Relaxed structures from a DFT study of the aqueous cleavage of the Si-N bond of Si(NH2)2F-NHSiH3 (a cluster model of silicon nitride) by NH2O⁻; 3 further explicit waters

They can include metastable forms and fragments. Learned potentials proposed many of the starting structures.

The reactants' complex (1 F, 16 H, 4 N, 4 O and 2 Si atoms, charge -1, singlet), relaxed in B3LYP-D4 in a continuum of water:
27
pbc="F F F"
N -0.685 0.24 2.521
Si -0.929 -1.091 1.466
N -2.117 -2.182 2.005
F 0.556 -1.798 1.488
N -1.278 -0.645 -0.13
Si -2.725 -0.896 -1.038
O 1.832 1.18 -1.045
N 0.563 1.004 -1.685
O 1.281 2.095 1.368
O 2.654 -1.218 -0.447
O 3.363 2.635 -2.525
H -1.471 0.877 2.652
H -0.254 0.052 3.427
H -2.327 -3.038 1.494
H -2.291 -2.301 3
H -0.572 -0.063 -0.647
H -3.061 -2.338 -1.185
H -2.507 -0.322 -2.389
H -3.915 -0.238 -0.435
H 0.745 0.626 -2.621
H 0.179 1.941 -1.855
H 1.491 1.736 0.45
H 0.628 1.463 1.743
H 2.015 -1.522 0.217
H 2.337 -0.281 -0.681
H 3.723 2.044 -3.203
H 2.765 2.04 -1.944

The products' complex (1 F, 16 H, 4 N, 4 O and 2 Si atoms, charge -1, singlet), relaxed in B3LYP-D4 in a continuum of water:
27
pbc="F F F"
N -0.232 0.559 1.573
Si -1.485 0.692 0.381
N -1.855 -0.607 -0.725
F -2.647 0.056 1.531
N 0.415 -2.56 -0.068
Si 0.988 -2.73 1.557
O -0.317 1.322 -0.853
N 0.321 2.573 -0.62
O 2.377 2.499 -2.443
O 1.691 -0.413 -1.491
O -2.353 2.153 0.301
H -3.096 2.172 0.918
H 0.751 0.529 1.325
H -1.669 -0.475 -1.717
H -2.726 -1.113 -0.591
H -0.405 -1.952 -0.236
H 1.931 -1.641 1.913
H -0.086 -2.74 2.588
H 1.721 -4.021 1.633
H 0.644 2.58 0.354
H -0.41 3.291 -0.668
H -0.407 0.132 2.477
H 2.557 1.546 -2.445
H 1.633 2.596 -1.776
H 1.394 -1.242 -1.046
H 0.303 -3.428 -0.592
H 0.963 0.224 -1.279

An intermediate (1 F, 16 H, 4 N, 4 O and 2 Si atoms, charge -1, singlet), relaxed in B3LYP-D4 in a continuum of water:
27
pbc="F F F"
N -0.115 -0.404 2.029
Si 0.193 0.353 0.469
N -1.33 1.704 0.972
F 1.545 -0.714 0.212
N 1.262 1.734 0.326
Si 2.941 1.669 -0.034
O -0.316 -2.236 -2.105
N -0.755 -3.312 -1.277
O -1.405 1.734 -2.476
O -1.696 -2.668 1.32
O -0.694 -0.114 -0.798
H -0.606 0.119 2.752
H -1.174 -1.866 1.586
H -1.531 2.317 0.178
H -1.15 2.305 1.782
H 0.877 2.671 0.421
H 3.432 3.075 -0.102
H 3.76 0.975 0.997
H 3.266 1.034 -1.341
H -1.113 1.015 -1.815
H -1.465 -3.818 -1.816
H 0.686 -0.871 2.451
H 0.037 -3.958 -1.2
H -2.197 1.195 1.163
H -1.374 -2.872 0.402
H -0.446 -1.376 -1.534
H -0.633 2.31 -2.565

An intermediate (1 F, 16 H, 4 N, 4 O and 2 Si atoms, charge -1, singlet), relaxed in B3LYP-D4 in a continuum of water:
27
pbc="F F F"
N -0.445 -1.034 1.217
Si -0.101 0.586 0.686
N 0.074 0.932 -1.049
F 1.665 0.139 0.692
N 0.325 1.821 1.856
Si 1.875 2.139 2.518
O 0.138 -1.326 -2.504
N -1.077 -2.047 -2.298
O -3.158 -0.411 -1.299
O 2.35 -1.968 -0.902
O -1.815 1.044 0.612
H 2.185 -1.228 -0.279
H -1.369 -1.428 1.065
H 0.992 1.29 -1.312
H -0.632 1.562 -1.428
H -0.426 2.442 2.151
H 2.903 2.565 1.528
H 1.72 3.273 3.477
H 2.462 1.009 3.289
H -2.44 -0.999 -1.648
H -1.314 -2.447 -3.21
H 0.271 -1.753 1.18
H -0.844 -2.844 -1.696
H 0.043 -0.465 -1.957
H 1.602 -1.884 -1.534
H -2.279 0.904 1.449
H -2.706 0.128 -0.604

An intermediate (1 F, 16 H, 4 N, 4 O and 2 Si atoms, charge -1, singlet), relaxed in B3LYP-D4 in a continuum of water:
27
pbc="F F F"
N -0.014 -0.76 1.862
Si 0.333 0.269 0.49
N -1.645 0.55 0.27
F 2.041 0.06 0.745
N 0.558 1.996 0.576
Si 2.066 2.809 0.755
O -1.225 -2.253 -1.579
N -2.522 -1.824 -1.133
O 2.191 0.528 -2.74
O -0.307 -3.377 0.659
O 0.382 -0.437 -1.011
H -0.894 -0.657 2.363
H -0.173 -2.531 1.153
H -1.828 1.282 -0.422
H -2.138 0.829 1.124
H -0.252 2.606 0.485
H 1.777 4.27 0.733
H 2.767 2.521 2.035
H 3.032 2.538 -0.345
H 1.524 0.161 -2.097
H -3.097 -1.679 -1.97
H 0.743 -0.888 2.531
H -2.956 -2.622 -0.655
H -2.107 -0.314 -0.112
H -0.637 -3.044 -0.228
H -0.328 -1.193 -1.271
H 2.707 1.161 -2.218

An intermediate (1 F, 16 H, 4 N, 4 O and 2 Si atoms, charge -1, singlet), relaxed in B3LYP-D4 in a continuum of water:
27
pbc="F F F"
N -1.013 1.566 -0.549
Si 0.479 0.616 -0.042
N 2.183 -0.246 0.625
F 0.844 1.836 1.174
N 0.144 -0.828 -1.086
Si -1.026 -2.025 -0.78
O -0.366 -0.347 1.286
N -1.24 0.293 2.208
O -0.576 2.739 -2.899
O 0.779 -2.233 2.704
O 1.569 1.384 -1.196
H -1.837 0.973 -0.656
H -0.809 2.279 -2.001
H 2.017 -0.979 1.319
H 2.808 0.441 1.053
H -0.811 2.091 -3.579
H -0.692 -3.035 0.267
H -2.385 -1.511 -0.432
H -1.207 -2.82 -2.037
H -2.063 0.584 1.67
H -0.777 1.17 2.47
H -1.275 2.306 0.104
H 0.607 -3.067 2.243
H 0.587 -0.842 -2.001
H 2.687 -0.676 -0.152
H 1.073 1.874 -1.869
H 0.3 -1.541 2.155

An intermediate (1 F, 16 H, 4 N, 4 O and 2 Si atoms, charge -1, singlet), relaxed in B3LYP-D4 in a continuum of water:
27
pbc="F F F"
N 0.222 -0.489 -1.728
Si -0.419 0.858 -0.412
N 1.163 1.717 -0.636
F -1.213 1.603 -1.749
N 0.332 -0.282 1.019
Si -0.917 -1.142 1.969
O -1.807 -0.26 -0.167
N -3.156 0.137 -0.372
O 1.985 -2.102 -0.231
O 3.434 0.146 -0.251
O -0.973 2.034 0.755
H 0.764 -0.055 -2.479
H -0.573 -0.956 -2.167
H 1.292 2.053 -1.592
H 1.231 2.545 -0.043
H 1.007 -1.004 0.62
H -1.359 -2.389 1.318
H -2.009 -0.27 2.448
H -0.19 -1.571 3.205
H -3.163 0.684 -1.239
H -3.388 0.811 0.367
H 0.823 -1.226 -1.305
H 0.906 0.309 1.627
H 2.069 -2.902 0.307
H 2.641 0.749 -0.374
H -1.713 1.756 1.309
H 3.009 -0.756 -0.198

An intermediate (1 F, 16 H, 4 N, 4 O and 2 Si atoms, charge -1, singlet), relaxed in B3LYP-D4 in a continuum of water:
27
pbc="F F F"
N -0.447 0.815 -1.173
Si -0.295 -0.6 -0.123
N -0.488 -0.412 1.621
F -2.046 -0.835 -0.253
N -0.074 -2.183 -0.842
Si -1.307 -3.228 -1.416
O 1.472 -0.321 0.131
N 2.279 -0.232 -1.05
O 2.148 1.805 1.7
O -1.081 3.254 -0.098
O -0.585 2.249 2.451
H -1.212 0.748 -1.843
H 0.412 1.004 -1.693
H -0.621 1.29 2.165
H -1.31 -0.875 2.006
H 1.907 1.022 1.143
H -2.145 -2.65 -2.503
H -0.638 -4.434 -1.985
H -2.244 -3.717 -0.367
H 2.935 0.533 -0.868
H 2.859 -1.078 -1.054
H -0.379 3.857 -0.385
H 0.88 -2.52 -0.943
H 1.282 2.093 2.057
H 0.323 -0.671 2.181
H -0.803 2.733 1.622
H -0.823 2.352 -0.48

An intermediate (1 F, 16 H, 4 N, 4 O and 2 Si atoms, charge -1, singlet), relaxed in B3LYP-D4 in a continuum of water:
27
pbc="F F F"
N -1.063 -0.869 -2.366
Si -0.876 -0.876 -0.653
N -1.891 -0.081 0.484
F -1.768 -2.337 -0.517
N 0.275 0.748 -0.756
Si 1.945 0.456 -1.323
O 0.574 -1.607 -0.062
N 0.875 -2.988 -0.273
O 1.248 -0.586 2.463
O 0.512 1.856 1.729
O -1.724 2.879 2.544
H -0.834 -0.08 -2.962
H -1.725 -1.497 -2.812
H -1.647 0.783 0.956
H -2.616 -0.594 0.975
H -0.194 1.457 -1.331
H 2.4 1.706 -1.985
H 2.816 0.193 -0.163
H 2.003 -0.638 -2.312
H 1.064 -3.081 -1.277
H 0.001 -3.499 -0.115
H 1.062 -1.055 1.622
H 1.002 0.365 2.241
H -0.831 2.504 2.215
H 1.233 2.502 1.723
H -2.195 3.138 1.739
H 0.354 1.199 0.215

A reactant or product on its own (1 F, 6 H, 3 N, 1 O and 1 Si atoms, singlet), relaxed in B3LYP-D4 in a continuum of water:
12
pbc="F F F"
N 1.587 1.006 1.101
O 1.265 -0.008 0.119
Si -0.362 -0.344 0.025
N -1.436 0.888 -0.396
N -0.425 -1.616 -1.075
F -0.792 -0.724 1.548
H 2.228 0.536 1.747
H 2.162 1.676 0.583
H -1.422 1.302 -1.326
H -1.805 1.533 0.298
H 0.305 -2.32 -1.144
H -1.304 -1.929 -1.48
